Relaxed point defects in Y5SnTe5 (C2/m)

Each is one defect in a periodic cell, named by the atoms that it adds and removes. Nearby atoms may have rearranged, and its site needn't be the most stable one. Unless it was free, the lattice is the bulk crystal's, which may come from another functional.

One interstitial H atom (HSn3Te15Y15), relaxed in r2SCAN+rVV10 with the lattice free:
34
Lattice="-2.7467 0.0192 8.2576 6.8747 9.2305 0.0096 -0.0142 18.4717 0.0381" pbc="T T T"
Y -0.001 6.166 0.023
Sn 6.77 24.766 0.24
Te 4.085 9.22 1.381
Y 4.169 12.286 1.382
Te 4.078 15.362 1.358
Y 4.172 18.446 1.393
Te 4.115 21.522 1.391
Y 4.092 24.601 1.431
Y 1.312 3.047 2.663
Y 1.305 9.21 2.711
Te 1.354 12.29 2.75
Te 1.347 6.128 2.844
Y 1.337 15.364 2.777
Te 1.37 18.454 2.796
Te 5.495 12.281 4.108
Te 5.475 18.431 4.133
Te 5.49 24.745 4.097
Te 2.667 21.464 5.449
Te 2.718 9.174 5.477
Y 2.81 12.266 5.496
Y 2.779 18.408 5.546
Te 2.65 15.346 5.569
Y 2.939 24.5 5.662
H 4.621 23.383 6.681
Te 0.007 6.114 6.839
Te 0.053 12.23 6.848
Y -0.083 3.035 6.851
Y -0.088 9.179 6.86
Y -0.289 15.268 6.87
Te -0.017 18.421 6.882
Y 4.142 21.697 8.149
Y 4.114 9.269 8.24
Sn 4.106 12.34 8.232
Sn 4.105 18.509 8.265

One interstitial Mg atom (MgSn6Te30Y30), relaxed in r2SCAN+rVV10 with the lattice free:
67
Lattice="-13.7324 0 0.012 9.6026 -9.2249 -8.2366 -9.6026 -9.2249 8.2366" pbc="T T T"
Y 9.558 -9.221 -8.204
Y 0.037 -9.221 -6.843
Te 6.817 -9.221 -6.841
Te 4.06 -12.297 -5.467
Te -2.782 -9.221 -5.464
Y 4.036 -9.221 -5.533
Te 4.06 -6.145 -5.467
Te -5.525 -12.296 -4.124
Te 1.341 -9.221 -4.13
Te -5.525 -6.147 -4.124
Te -1.378 -12.297 -2.794
Te -8.269 -9.221 -2.784
Te -1.378 -6.145 -2.794
Y -1.401 -15.339 -2.688
Y -8.214 -12.299 -2.723
Y -1.354 -9.221 -2.727
Y -8.214 -6.143 -2.723
Y -1.401 -3.103 -2.688
Te -11.027 -12.295 -1.451
Te -11.027 -6.148 -1.451
Te -4.162 -15.375 -1.409
Y -4.2 -12.297 -1.394
Y -11.088 -9.221 -1.405
Te -4.135 -9.221 -1.419
Y -4.2 -6.146 -1.394
Te -4.162 -3.067 -1.409
Y -11.061 -15.343 -1.32
Y -11.061 -3.099 -1.32
Y -6.877 -9.221 -0.056
Y -6.9 -15.367 -0.008
Sn -0.031 -15.374 -0.01
Sn -6.89 -12.293 -0.014
Y -0.021 -12.3 -0.015
Sn -0.021 -9.221 -0.026
Sn -6.89 -6.149 -0.014
Y -0.021 -6.142 -0.015
Y -6.9 -3.075 -0.008
Sn -0.031 -3.068 -0.01
Y -9.592 -12.324 1.308
Y -2.691 -9.221 1.347
Y -9.592 -6.118 1.308
Te -9.626 -15.372 1.439
Y -2.72 -15.37 1.37
Te -2.759 -12.292 1.386
Te -9.634 -9.221 1.407
Te -2.759 -6.151 1.386
Te -9.626 -3.07 1.439
Y -2.72 -3.072 1.37
Y -12.439 -15.368 2.711
Y -5.52 -12.328 2.664
Y -12.47 -9.221 2.687
Y -5.52 -6.114 2.664
Y -12.439 -3.074 2.711
Te -12.376 -12.291 2.766
Te -5.542 -9.221 2.771
Te -12.376 -6.151 2.766
Te -8.262 -12.132 4.106
Te -15.128 -9.221 4.112
Mg -8.262 -9.221 4.106
Te -8.262 -6.31 4.106
Te -10.982 -9.221 5.442
Te -17.88 -12.291 5.459
Y -17.786 -9.221 5.538
Te -17.88 -6.151 5.459
Te -20.622 -9.221 6.818
Y -13.832 -9.221 6.866
Sn -16.502 -9.221 8.238

One interstitial He atom (HeSn6Te30Y30), relaxed in r2SCAN+rVV10 with the lattice free:
67
Lattice="-13.7598 0 0.0053 9.6177 -9.2341 -8.2276 -9.6177 -9.2341 8.2276" pbc="T T T"
Y 0.057 -9.236 -6.844
Te 6.864 -9.236 -6.839
Te 4.128 -12.312 -5.47
Te -2.759 -9.236 -5.463
Y 4.072 -9.236 -5.526
Te 4.128 -6.16 -5.47
Te -5.508 -12.315 -4.121
Te 1.372 -9.236 -4.123
Te -5.508 -6.157 -4.121
Te -1.384 -12.312 -2.777
Te -8.257 -9.236 -2.777
Te -1.384 -6.159 -2.777
Y -1.327 -15.39 -2.721
Y -8.206 -12.313 -2.717
Y -1.328 -9.236 -2.72
Y -8.206 -6.158 -2.717
Y -1.327 -3.082 -2.721
Y -11.073 -15.39 -1.388
Te -4.121 -15.391 -1.406
Te -10.997 -12.312 -1.4
Y -4.195 -12.314 -1.389
Y -11.073 -9.236 -1.397
Te -4.12 -9.236 -1.407
Te -10.997 -6.159 -1.4
Y -4.195 -6.158 -1.389
Y -11.073 -3.081 -1.388
Te -4.121 -3.08 -1.406
Y -6.877 -15.392 -0.007
Sn 0.004 -15.392 -0.013
Sn -6.878 -12.313 -0.007
Y 0.003 -12.314 -0.012
Y -6.876 -9.236 -0.009
Sn 0.008 -9.236 -0.014
Sn -6.878 -6.158 -0.007
Y 0.003 -6.158 -0.012
Y -6.877 -3.079 -0.007
Sn 0.003 -3.079 -0.013
Te -9.636 -15.393 1.387
Y -2.679 -15.392 1.37
Y -9.56 -12.316 1.375
Te -2.753 -12.314 1.386
Te -9.645 -9.236 1.368
Y -2.671 -9.236 1.365
Y -9.56 -6.156 1.375
Te -2.753 -6.157 1.386
Te -9.636 -3.078 1.387
Y -2.679 -3.08 1.37
Y -12.428 -15.392 2.703
Y -5.547 -12.316 2.702
Y -12.428 -9.236 2.703
Te -5.47 -9.236 2.747
Y -5.547 -6.155 2.702
Y -12.428 -3.079 2.703
Te -12.375 -12.313 2.761
Te -12.375 -6.158 2.761
Te -8.246 -12.404 4.105
Te -15.126 -9.236 4.107
He -8.246 -9.236 4.105
Te -8.246 -6.067 4.105
Te -17.877 -12.313 5.453
Y -17.823 -9.236 5.511
Te -11.021 -9.236 5.461
Te -17.877 -6.158 5.453
Te -20.607 -9.236 6.846
Y -13.821 -9.236 6.843
Sn -16.499 -9.236 8.223
Y -9.615 -9.236 8.218

One interstitial N atom (NSn6Te30Y30), relaxed in r2SCAN+rVV10 with the lattice free:
67
Lattice="-13.7738 0.0088 0.0196 9.6419 -9.2739 -8.2958 -9.63 -9.2243 8.2542" pbc="T T T"
Sn 2.749 -9.255 -8.274
Y 0.062 -9.253 -6.91
Te 6.891 -9.239 -6.872
Te -2.795 -9.226 -5.578
Y 4.087 -9.243 -5.569
Te 4.141 -12.325 -5.505
Te 4.146 -6.159 -5.497
Te 1.388 -9.27 -4.18
Te -5.495 -12.332 -4.142
Te -5.514 -6.135 -4.132
Y -1.389 -9.245 -2.904
Te -1.374 -12.332 -2.809
Te -8.142 -9.235 -2.838
Y -1.298 -15.418 -2.7
Y -8.187 -12.333 -2.734
Y -8.216 -6.152 -2.714
Te -1.386 -6.167 -2.747
Te -8.299 -3.082 -2.748
Y -1.328 -3.075 -2.723
Y -10.914 -9.254 -1.494
Y -11.064 -15.415 -1.393
Te -4.118 -15.401 -1.417
Te -10.986 -12.341 -1.419
Y -4.181 -12.317 -1.407
Te -4.072 -9.226 -1.355
Te -11.027 -6.176 -1.359
Y -4.215 -6.147 -1.399
Y -11.109 -3.084 -1.373
Te -4.124 -3.069 -1.37
Sn 0.129 -9.509 -0.359
Sn -13.747 -15.488 0.015
Y -6.879 -15.399 -0.015
Y -13.755 -12.483 -0.003
Sn -6.867 -12.309 -0.01
Y -6.874 -9.233 0.008
Sn -6.892 -6.148 0.002
Y -6.892 -3.059 0.019
Sn -0.011 -3.144 -0.005
Y -13.817 -6.384 0.158
N -14.195 -8.23 1.304
Te -9.638 -15.399 1.393
Y -2.671 -15.378 1.366
Y -9.554 -12.318 1.372
Te -2.748 -12.297 1.362
Te -9.676 -9.232 1.374
Y -2.419 -9.134 1.379
Y -9.552 -6.149 1.402
Te -2.878 -6.06 1.394
Te -9.652 -3.061 1.401
Y -2.679 -3.031 1.399
Y -12.658 -9.113 2.574
Y -12.434 -15.367 2.735
Y -5.552 -12.298 2.713
Te -5.391 -9.216 2.73
Y -5.609 -6.143 2.747
Y -12.453 -3.023 2.722
Te -12.359 -12.278 2.753
Te -12.28 -6.055 2.857
Te -8.253 -12.312 4.115
Te -8.265 -6.153 4.157
Te -15.184 -9.469 4.257
Te -11.069 -9.223 5.429
Te -17.899 -6.14 5.5
Y -17.868 -9.217 5.565
Te -20.663 -9.226 6.864
Y -13.826 -9.207 6.911
Y -9.663 -9.277 8.199

One interstitial S atom (SSn6Te30Y30), relaxed in r2SCAN+rVV10 with the lattice free:
67
Lattice="-13.7904 0.0228 0.0192 9.6627 -9.2873 -8.2753 -9.6321 -9.2534 8.273" pbc="T T T"
Y 0.083 -9.301 -6.855
Te 6.882 -9.283 -6.883
Te 4.157 -12.377 -5.497
Y -2.801 -12.335 -5.516
Y 4.078 -9.284 -5.539
Te -2.747 -9.249 -5.503
Te 4.168 -6.202 -5.523
Te -5.52 -12.252 -4.109
Te 1.392 -9.3 -4.125
Te -5.495 -6.174 -4.127
Te -1.373 -12.351 -2.77
Te -8.292 -9.257 -2.769
Y -1.325 -9.27 -2.753
Te -1.424 -6.175 -2.754
Y -1.3 -15.42 -2.703
Y -8.201 -12.344 -2.717
Y -8.198 -6.149 -2.734
Y -1.304 -3.088 -2.727
Te -11.012 -6.014 -1.75
Y -11.102 -15.425 -1.418
Te -4.107 -15.442 -1.354
Te -11.005 -12.35 -1.387
Y -4.186 -12.343 -1.38
Te -4.131 -9.253 -1.405
Y -4.252 -6.174 -1.356
Y -11.088 -3.061 -1.387
Te -4.123 -3.084 -1.378
Y -11.066 -9.239 -1.328
Sn -0.19 -9.458 -0.055
Sn -13.756 -15.464 0.032
Y -6.876 -15.453 0.001
Sn -6.862 -12.381 -0.005
Y 0.012 -12.408 0.003
Y -6.868 -9.276 0.001
Sn -6.953 -6.179 0.022
Y -0.012 -6.193 0.01
Y -6.907 -3.095 0.008
Sn -0.001 -3.082 0.001
Sn -6.904 -0.002 0.01
Y -0.008 -0.01 -0.007
S -11.843 -7.77 0.663
Y -9.78 -6.254 1.335
Te -9.65 -15.467 1.379
Y -2.655 -15.44 1.394
Y -9.554 -12.377 1.392
Te -2.758 -12.374 1.408
Y -2.719 -9.276 1.409
Te -2.79 -6.172 1.407
Te -9.671 -3.108 1.403
Y -2.684 -3.085 1.402
Te -9.377 -9.417 1.609
Y -12.432 -15.416 2.748
Y -5.541 -12.365 2.722
Y -12.447 -9.226 2.73
Y -5.605 -6.184 2.724
Te -12.37 -12.341 2.795
Te -5.502 -9.274 2.801
Te -12.633 -6 3.092
Te -8.248 -12.361 4.132
Te -8.309 -6.154 4.1
Te -15.157 -9.255 4.156
Te -17.895 -12.305 5.494
Te -11.047 -9.25 5.507
Te -17.938 -6.148 5.497
Y -17.842 -9.234 5.554
Te -20.65 -9.224 6.9
Y -13.856 -9.246 6.887
